Relaxed point defects in Ni4InSb (Cmcm)

Each is one defect in a periodic cell, named by the atoms that it adds and removes. Nearby atoms may have rearranged, and its site needn't be the most stable one. Unless it was free, the lattice is the bulk crystal's, which may come from another functional.

One interstitial B atom (BIn8Ni32Sb8), relaxed in r2SCAN with the lattice free:
49
Lattice="-7.5199 -0.0004 -5.1491 -7.5199 -0.0004 5.1491 -1.8795 8.8239 5.1491" pbc="T T T"
Ni -7.535 0.011 -2.577
Ni -3.777 0.032 -2.555
Ni -7.558 2.532 -2.501
Ni -9.369 1.203 -1.292
B -11.296 1.276 -1.292
Ni -5.667 1.268 -1.292
In -9.408 4.089 -1.292
Ni -7.558 2.532 -0.083
Ni -3.776 2.529 -0.076
Ni -7.535 0.011 -0.007
Ni -3.777 0.032 -0.029
Ni -11.301 2.624 0.02
Ni -9.431 6.336 0.078
Sb -5.688 1.437 1.246
Sb -1.867 1.443 1.246
In -3.778 4.85 1.233
Sb -13.208 1.437 1.319
Sb -9.387 1.443 1.319
In -11.298 4.849 1.332
In -7.534 4.796 1.286
Ni -11.284 7.613 1.288
Ni -7.549 7.602 1.28
Ni -3.781 2.624 2.545
Ni -13.186 6.331 2.507
Ni -9.393 6.339 2.499
Ni -5.658 6.361 2.483
Ni -7.537 0.009 2.573
Ni -11.296 2.529 2.641
Ni -7.514 2.53 2.65
Ni -5.704 1.208 3.857
Ni -9.407 1.265 3.857
In -13.191 4.055 3.857
In -9.4 4.063 3.857
In -5.671 4.109 3.857
Sb -15.086 7.353 3.857
Sb -11.275 7.352 3.857
Sb -7.526 7.434 3.857
Sb -3.781 7.425 3.857
Ni -7.537 0.009 5.141
Ni -7.514 2.53 5.065
Ni -13.186 6.331 5.207
Ni -9.393 6.339 5.216
Ni -5.658 6.361 5.232
Ni -13.179 8.796 5.24
In -7.534 4.796 6.428
Ni -11.284 7.613 6.427
Ni -7.549 7.602 6.434
Ni -9.431 6.336 7.636
Ni -5.659 8.796 7.623
